Relaxed crystal structures

Na2CaCdAs2 (Pmc21), relaxed in r2SCAN:
{"group": "Pmc2_1", "cell": {"a": 4.408, "b": 8.656, "c": 7.405}, "sites": [["Na", "2a", 0, 0.1692, 0], ["Na", "2b", 0.5, 0.084, 0.3234], ["Ca", "2a", 0, 0.4374, 0.3751], ["Cd", "2b", 0.5, 0.3095, 0.7124], ["As", "2a", 0, 0.1559, 0.6027], ["As", "2b", 0.5, 0.3838, 0.0863]]}

WCdAs2 (P-6m2), relaxed in r2SCAN:
{"group": "P-6m2", "cell": {"a": 3.438, "c": 8.304}, "sites": [["W", "1c", "1/3", "2/3", 0], ["Cd", "1b", 0, 0, 0.5], ["As", "2g", 0, 0, 0.1882]]}

TlCdAsTe3 (R3m), relaxed in r2SCAN:
{"group": "R3m", "cell": {"a": 4.369, "c": 35.756}, "sites": [["Tl", "3a", 0, 0, 0.268], ["Cd", "3a", 0, 0, 0.833], ["As", "3a", 0, 0, 0.3788], ["Te", "3a", 0, 0, 0.001], ["Te", "3a", 0, 0, 0.7539], ["Te", "3a", 0, 0, 0.5345]]}

NaCdAsTe3 (R3m), relaxed in r2SCAN:
{"group": "R3m", "cell": {"a": 4.347, "c": 34.002}, "sites": [["Na", "3a", 0, 0, 0.268], ["Cd", "3a", 0, 0, 0.8368], ["As", "3a", 0, 0, 0.3769], ["Te", "3a", 0, 0, -0.0034], ["Te", "3a", 0, 0, 0.754], ["Te", "3a", 0, 0, 0.5409]]}

TlCdAsTe3 (Pc), relaxed in r2SCAN:
{"group": "Pc", "cell": {"a": 11.959, "b": 4.474, "c": 7.654, "beta": 100.34}, "sites": [["Tl", "2a", 0.803, 0.7536, 0.937], ["Cd", "2a", 0.5013, 0.2243, 0.0175], ["As", "2a", 0.1386, 0.833, 0.0014], ["Te", "2a", 0.0012, 0.7855, 0.6581], ["Te", "2a", 0.2653, 0.2582, 0.8857], ["Te", "2a", 0.6033, 0.7334, 0.2083]]}

BaCdSbAs (Imm2), relaxed in r2SCAN:
{"group": "Imm2", "cell": {"a": 4.442, "b": 23.996, "c": 4.488}, "sites": [["Ba", "4d", 0, 0.1163, 0], ["Cd", "4d", 0, 0.2501, 0.4987], ["As", "4d", 0, 0.3202, -0.0012], ["Sb", "2a", 0, 0, 0.4912], ["Sb", "2b", 0, 0.5, 0.5617]]}

CdTlAs (P3m1), relaxed in r2SCAN:
{"group": "P3m1", "cell": {"a": 4.494, "c": 4.888}, "sites": [["Tl", "1a", 0, 0, 0], ["As", "1b", "1/3", "2/3", 0.4664], ["Cd", "1c", "2/3", "1/3", 0.5092]]}

Cd2TlAsTe (P3m1), relaxed in r2SCANh:
{"group": "P3m1", "cell": {"a": 4.572, "c": 8.291}, "sites": [["Tl", "1a", 0, 0, 0], ["As", "1b", "1/3", "2/3", 0.2518], ["Cd", "1c", "2/3", "1/3", 0.3035], ["Cd", "1b", "1/3", "2/3", 0.577], ["Te", "1c", "2/3", "1/3", 0.7181]]}

Cd2InAsTe (R3m), relaxed in r2SCANh:
{"group": "R3m", "cell": {"a": 4.525, "c": 25.334}, "sites": [["In", "3a", 0, 0, 0], ["As", "3a", 0, 0, 0.4276], ["Cd", "3a", 0, 0, 0.7663], ["Cd", "3a", 0, 0, 0.5324], ["Te", "3a", 0, 0, 0.2498]]}

TlCdAsTe3 (R3m), relaxed in r2SCAN:
{"group": "R3m", "cell": {"a": 4.395, "c": 35.151}, "sites": [["Tl", "3a", 0, 0, 0.6011], ["Cd", "3a", 0, 0, 0.8316], ["As", "3a", 0, 0, 0.3762], ["Te", "3a", 0, 0, -0.0019], ["Te", "3a", 0, 0, 0.7509], ["Te", "3a", 0, 0, 0.1994]]}

Tl2CdAs2Te5 (P3m1), relaxed in r2SCANh:
{"group": "P3m1", "cell": {"a": 4.336, "c": 19.529}, "sites": [["Te", "1a", 0, 0, 0], ["As", "1b", "1/3", "2/3", 0.0798], ["Te", "1c", "2/3", "1/3", 0.1579], ["Tl", "1a", 0, 0, 0.2777], ["Te", "1b", "1/3", "2/3", 0.3935], ["As", "1c", "2/3", "1/3", 0.4743], ["Te", "1a", 0, 0, 0.5493], ["Cd", "1a", 0, 0, 0.6944], ["Te", "1b", "1/3", "2/3", 0.7584], ["Tl", "1c", "2/3", "1/3", 0.8827]]}

Tl2CdAs2Te5 (R3m), relaxed in r2SCANh:
{"group": "R3m", "cell": {"a": 4.312, "c": 59.233}, "sites": [["Te", "3a", 0, 0, 0], ["As", "3a", 0, 0, 0.3597], ["Te", "3a", 0, 0, 0.7191], ["Tl", "3a", 0, 0, 0.0924], ["Te", "3a", 0, 0, 0.4646], ["As", "3a", 0, 0, 0.8248], ["Te", "3a", 0, 0, 0.1832], ["Cd", "3a", 0, 0, 0.2309], ["Te", "3a", 0, 0, 0.919], ["Tl", "3a", 0, 0, 0.6271]]}

Tl2CdAs2Te5 (P3m1), relaxed in r2SCAN:
{"group": "P3m1", "cell": {"a": 4.327, "c": 19.732}, "sites": [["Te", "1a", 0, 0, 0], ["As", "1b", "1/3", "2/3", 0.08], ["Te", "1c", "2/3", "1/3", 0.1581], ["Tl", "1a", 0, 0, 0.279], ["Te", "1c", "2/3", "1/3", 0.3964], ["As", "1b", "1/3", "2/3", 0.4776], ["Te", "1a", 0, 0, 0.5533], ["Cd", "1a", 0, 0, 0.6967], ["Te", "1b", "1/3", "2/3", 0.7609], ["Tl", "1c", "2/3", "1/3", 0.8839]]}

TlCdAsTe3 (P3m1), relaxed in r2SCAN:
{"group": "P3m1", "cell": {"a": 4.353, "c": 11.988}, "sites": [["Te", "1a", 0, 0, 0], ["As", "1b", "1/3", "2/3", 0.1323], ["Te", "1c", "2/3", "1/3", 0.2558], ["Cd", "1c", "2/3", "1/3", 0.4915], ["Te", "1a", 0, 0, 0.5976], ["Tl", "1c", "2/3", "1/3", 0.806]]}

Tl2CdAs2Te5 (R3m), relaxed in r2SCANh:
{"group": "R3m", "cell": {"a": 4.271, "c": 57.972}, "sites": [["Te", "3a", 0, 0, 0], ["As", "3a", 0, 0, 0.6929], ["Te", "3a", 0, 0, 0.3875], ["Tl", "3a", 0, 0, 0.0924], ["Te", "3a", 0, 0, 0.8024], ["As", "3a", 0, 0, 0.4954], ["Te", "3a", 0, 0, 0.1905], ["Cd", "3a", 0, 0, 0.8919], ["Te", "3a", 0, 0, 0.5841], ["Tl", "3a", 0, 0, 0.2898]]}

Tl2CdAs2Te5 (R3m), relaxed in r2SCAN:
{"group": "R3m", "cell": {"a": 4.326, "c": 59.149}, "sites": [["Te", "3a", 0, 0, 0], ["As", "3a", 0, 0, 0.3599], ["Te", "3a", 0, 0, 0.7195], ["Tl", "3a", 0, 0, 0.0924], ["Te", "3a", 0, 0, 0.4644], ["As", "3a", 0, 0, 0.8248], ["Te", "3a", 0, 0, 0.1833], ["Cd", "3a", 0, 0, 0.2311], ["Te", "3a", 0, 0, 0.9193], ["Tl", "3a", 0, 0, 0.6273]]}
